Relaxed structures from a DFT study of CH3NC adsorbed on Rh(111)

They can include metastable forms and reference structures, such as a clean host or a free molecule. Learned potentials proposed many of the starting structures, and made any amorphous part.

A slab (C2H3NRh64), relaxed in rev-vdW-DF2 with the first 32 atoms held:
70
Lattice="10.7803 0 0 -5.3901 9.336 0 0 0 25" pbc="T T F"
Rh 0 1.556 6
Rh 2.695 1.556 6
Rh 5.39 1.556 6
Rh 8.085 1.556 6
Rh -1.347 3.89 6
Rh 1.347 3.89 6
Rh 4.043 3.89 6
Rh 6.738 3.89 6
Rh -2.695 6.224 6
Rh 0 6.224 6
Rh 2.695 6.224 6
Rh 5.39 6.224 6
Rh -4.043 8.558 6
Rh -1.348 8.558 6
Rh 1.348 8.558 6
Rh 4.043 8.558 6
Rh 1.347 0.778 8.2
Rh 4.043 0.778 8.2
Rh 6.738 0.778 8.2
Rh 9.433 0.778 8.2
Rh 0 3.112 8.2
Rh 2.695 3.112 8.2
Rh 5.39 3.112 8.2
Rh 8.085 3.112 8.2
Rh -1.347 5.446 8.2
Rh 1.347 5.446 8.2
Rh 4.043 5.446 8.2
Rh 6.738 5.446 8.2
Rh -2.695 7.78 8.2
Rh 0 7.78 8.2
Rh 2.695 7.78 8.2
Rh 5.39 7.78 8.2
Rh 5.385 0.003 10.362
Rh 8.083 0.001 10.363
Rh 10.777 -0.001 10.365
Rh 1.343 2.338 10.364
Rh 4.037 2.34 10.364
Rh 6.733 2.341 10.363
Rh 9.427 2.339 10.366
Rh -0.007 4.673 10.364
Rh 2.692 4.673 10.365
Rh 5.391 4.674 10.368
Rh 8.076 4.673 10.361
Rh -1.357 7.008 10.363
Rh 1.342 7.006 10.369
Rh 4.043 7.007 10.365
Rh 6.729 7.002 10.368
Rh -2.702 9.333 10.372
Rh -0.005 1.567 12.529
Rh 2.689 1.569 12.532
Rh 5.383 1.562 12.529
Rh 8.077 1.564 12.529
Rh -1.354 3.895 12.534
Rh 1.339 3.897 12.529
Rh 4.032 3.899 12.533
Rh 6.732 3.863 12.526
Rh -0.007 6.229 12.534
Rh 2.689 6.226 12.533
Rh -1.327 8.579 12.528
Rh 1.338 8.563 12.53
Rh 4.006 8.582 12.527
Rh -2.665 6.209 12.593
Rh 5.357 6.22 12.619
Rh -4.053 8.601 12.58
C 6.739 6.964 13.931
N -4.06 7.133 15.155
H -2.117 7.707 15.71
C -3.05 7.324 16.16
H -2.839 6.363 16.654
H -3.414 8.027 16.921

A slab (C2H3NRh64), relaxed in rev-vdW-DF2 with the first 32 atoms held:
70
Lattice="10.7803 0 0 -5.3901 9.336 0 0 0 25" pbc="T T F"
Rh 0 1.556 6
Rh 2.695 1.556 6
Rh 5.39 1.556 6
Rh 8.085 1.556 6
Rh -1.347 3.89 6
Rh 1.347 3.89 6
Rh 4.043 3.89 6
Rh 6.738 3.89 6
Rh -2.695 6.224 6
Rh 0 6.224 6
Rh 2.695 6.224 6
Rh 5.39 6.224 6
Rh -4.043 8.558 6
Rh -1.348 8.558 6
Rh 1.348 8.558 6
Rh 4.043 8.558 6
Rh 1.347 0.778 8.2
Rh 4.043 0.778 8.2
Rh 6.738 0.778 8.2
Rh 9.433 0.778 8.2
Rh 0 3.112 8.2
Rh 2.695 3.112 8.2
Rh 5.39 3.112 8.2
Rh 8.085 3.112 8.2
Rh -1.347 5.446 8.2
Rh 1.347 5.446 8.2
Rh 4.043 5.446 8.2
Rh 6.738 5.446 8.2
Rh -2.695 7.78 8.2
Rh 0 7.78 8.2
Rh 2.695 7.78 8.2
Rh 5.39 7.78 8.2
Rh 2.694 0.005 10.365
Rh 5.385 0.014 10.379
Rh 8.075 0.006 10.364
Rh 10.774 0.003 10.365
Rh 1.349 2.336 10.367
Rh 4.044 2.333 10.378
Rh 6.723 2.332 10.379
Rh 9.42 2.336 10.368
Rh -0.005 4.671 10.365
Rh 2.694 4.666 10.367
Rh 5.385 4.666 10.365
Rh 8.075 4.666 10.367
Rh -1.351 7.012 10.367
Rh 1.339 7.011 10.368
Rh 4.037 7.005 10.365
Rh 6.732 7.005 10.365
Rh -0.008 1.561 12.531
Rh 2.667 1.561 12.532
Rh 8.096 1.56 12.531
Rh -1.353 3.897 12.532
Rh 1.335 3.897 12.533
Rh 4.024 3.912 12.532
Rh 6.736 3.909 12.53
Rh -2.703 6.229 12.531
Rh -0.009 6.226 12.532
Rh 2.687 6.229 12.531
Rh 5.382 6.232 12.531
Rh -1.365 8.55 12.53
Rh 1.349 8.547 12.531
Rh -4.054 8.561 12.531
Rh 4.036 8.562 12.531
Rh 5.383 1.56 12.688
C 5.365 1.56 14.561
N 5.357 1.558 15.738
C 5.345 1.539 17.146
H 5.566 0.526 17.511
H 4.356 1.845 17.518
H 6.103 2.232 17.538

A slab (C2H3NRh64), relaxed in rev-vdW-DF2 with the first 32 atoms held:
70
Lattice="10.7803 0 0 -5.3901 9.336 0 0 0 25" pbc="T T F"
Rh 0 1.556 6
Rh 2.695 1.556 6
Rh 5.39 1.556 6
Rh 8.085 1.556 6
Rh -1.347 3.89 6
Rh 1.347 3.89 6
Rh 4.043 3.89 6
Rh 6.738 3.89 6
Rh -2.695 6.224 6
Rh 0 6.224 6
Rh 2.695 6.224 6
Rh 5.39 6.224 6
Rh -4.043 8.558 6
Rh -1.348 8.558 6
Rh 1.348 8.558 6
Rh 4.043 8.558 6
Rh 1.347 0.778 8.2
Rh 4.043 0.778 8.2
Rh 6.738 0.778 8.2
Rh 9.433 0.778 8.2
Rh 0 3.112 8.2
Rh 2.695 3.112 8.2
Rh 5.39 3.112 8.2
Rh 8.085 3.112 8.2
Rh -1.347 5.446 8.2
Rh 1.347 5.446 8.2
Rh 4.043 5.446 8.2
Rh 6.738 5.446 8.2
Rh -2.695 7.78 8.2
Rh 0 7.78 8.2
Rh 2.695 7.78 8.2
Rh 5.39 7.78 8.2
Rh 2.689 0.005 10.364
Rh 5.386 0.006 10.363
Rh 8.079 0.005 10.366
Rh 10.776 0.004 10.364
Rh 1.344 2.339 10.365
Rh 4.044 2.338 10.365
Rh 6.729 2.34 10.364
Rh 9.426 2.339 10.364
Rh -0.006 4.672 10.368
Rh 2.695 4.674 10.363
Rh 5.386 4.668 10.368
Rh 8.075 4.672 10.364
Rh -1.355 7.003 10.364
Rh 1.344 7.004 10.362
Rh 4.04 7 10.368
Rh 6.732 7 10.37
Rh 5.383 1.529 12.526
Rh -0.009 1.563 12.53
Rh 2.685 1.563 12.534
Rh 8.078 1.563 12.533
Rh -1.354 3.894 12.534
Rh 1.342 3.892 12.533
Rh -2.676 6.245 12.526
Rh -0.009 6.229 12.53
Rh 2.657 6.248 12.528
Rh -4.049 8.572 12.53
Rh -1.355 8.564 12.528
Rh 1.34 8.565 12.53
Rh 4.037 8.568 12.53
Rh 3.999 3.88 12.591
Rh 6.759 3.879 12.617
Rh 5.378 6.265 12.585
C 5.383 4.628 13.93
N 5.404 4.797 15.154
H 3.439 5.179 15.786
C 4.401 4.814 16.184
H 4.257 3.793 16.573
H 4.73 5.455 17.011

A slab (C2H3NRh64), relaxed in rev-vdW-DF2 with the first 32 atoms held:
70
Lattice="10.7803 0 0 -5.3901 9.336 0 0 0 25" pbc="T T F"
Rh 0 1.556 6
Rh 2.695 1.556 6
Rh 5.39 1.556 6
Rh 8.085 1.556 6
Rh -1.347 3.89 6
Rh 1.347 3.89 6
Rh 4.043 3.89 6
Rh 6.738 3.89 6
Rh -2.695 6.224 6
Rh 0 6.224 6
Rh 2.695 6.224 6
Rh 5.39 6.224 6
Rh -4.043 8.558 6
Rh -1.348 8.558 6
Rh 1.348 8.558 6
Rh 4.043 8.558 6
Rh 1.347 0.778 8.2
Rh 4.043 0.778 8.2
Rh 6.738 0.778 8.2
Rh 9.433 0.778 8.2
Rh 0 3.112 8.2
Rh 2.695 3.112 8.2
Rh 5.39 3.112 8.2
Rh 8.085 3.112 8.2
Rh -1.347 5.446 8.2
Rh 1.347 5.446 8.2
Rh 4.043 5.446 8.2
Rh 6.738 5.446 8.2
Rh -2.695 7.78 8.2
Rh 0 7.78 8.2
Rh 2.695 7.78 8.2
Rh 5.39 7.78 8.2
Rh 2.689 0.004 10.365
Rh 5.387 0.01 10.367
Rh 8.077 0.009 10.368
Rh 10.774 0.003 10.365
Rh 1.342 2.337 10.365
Rh 4.042 2.339 10.365
Rh 6.732 2.348 10.379
Rh 9.422 2.34 10.365
Rh -0.013 4.67 10.368
Rh 2.697 4.67 10.367
Rh 5.391 4.667 10.378
Rh 8.07 4.665 10.379
Rh -1.358 7 10.367
Rh 1.342 7.005 10.365
Rh 4.042 7 10.367
Rh 6.733 7 10.365
Rh 5.373 1.548 12.53
Rh 8.086 1.545 12.532
Rh -0.006 1.56 12.531
Rh 2.684 1.559 12.531
Rh -1.338 3.894 12.532
Rh 1.339 3.895 12.53
Rh 4.014 3.895 12.532
Rh -2.697 6.243 12.53
Rh -0.006 6.231 12.532
Rh 2.682 6.231 12.533
Rh 5.372 6.246 12.532
Rh -4.051 8.566 12.531
Rh -1.356 8.563 12.531
Rh 1.339 8.56 12.532
Rh 4.034 8.563 12.531
Rh 6.73 3.894 12.688
C 6.669 3.906 14.56
N 6.634 3.912 15.736
C 6.504 3.931 17.139
H 5.662 4.576 17.43
H 6.321 2.913 17.513
H 7.425 4.318 17.598

A slab (C2H3NRh64), relaxed in rev-vdW-DF2 with the first 32 atoms held:
70
Lattice="10.7803 0 0 -5.3901 9.336 0 0 0 25" pbc="T T F"
Rh 0 1.556 6
Rh 2.695 1.556 6
Rh 5.39 1.556 6
Rh 8.085 1.556 6
Rh -1.347 3.89 6
Rh 1.347 3.89 6
Rh 4.043 3.89 6
Rh 6.738 3.89 6
Rh -2.695 6.224 6
Rh 0 6.224 6
Rh 2.695 6.224 6
Rh 5.39 6.224 6
Rh -4.043 8.558 6
Rh -1.348 8.558 6
Rh 1.348 8.558 6
Rh 4.043 8.558 6
Rh 1.347 0.778 8.2
Rh 4.043 0.778 8.2
Rh 6.738 0.778 8.2
Rh 9.433 0.778 8.2
Rh 0 3.112 8.2
Rh 2.695 3.112 8.2
Rh 5.39 3.112 8.2
Rh 8.085 3.112 8.2
Rh -1.347 5.446 8.2
Rh 1.347 5.446 8.2
Rh 4.043 5.446 8.2
Rh 6.738 5.446 8.2
Rh -2.695 7.78 8.2
Rh 0 7.78 8.2
Rh 2.695 7.78 8.2
Rh 5.39 7.78 8.2
Rh 2.69 0.004 10.369
Rh 5.391 0.005 10.365
Rh 8.076 0 10.368
Rh 10.77 0.006 10.363
Rh 1.342 2.337 10.362
Rh 4.04 2.335 10.363
Rh 6.735 2.333 10.365
Rh 9.426 2.331 10.372
Rh -0.006 4.674 10.364
Rh 2.69 4.675 10.363
Rh 5.384 4.673 10.366
Rh 8.081 4.672 10.364
Rh -1.351 7.007 10.365
Rh 1.348 7.008 10.368
Rh 4.033 7.007 10.361
Rh 6.731 7.007 10.364
Rh 0.02 1.577 12.528
Rh 2.686 1.562 12.53
Rh 5.353 1.58 12.527
Rh -1.354 3.903 12.532
Rh 1.34 3.896 12.529
Rh 4.035 3.898 12.529
Rh 6.732 3.901 12.529
Rh -2.704 6.231 12.529
Rh -0.01 6.233 12.533
Rh 2.689 6.197 12.526
Rh 5.384 6.229 12.534
Rh -4.05 8.563 12.535
Rh -1.353 8.56 12.533
Rh 8.075 1.599 12.581
Rh 4.073 8.543 12.593
Rh 1.314 8.554 12.619
C 2.697 9.297 13.931
N 8.066 0.136 15.154
H 10.013 0.693 15.714
C 9.078 0.313 16.16
H 3.893 8.682 16.647
H 8.719 1.012 16.926
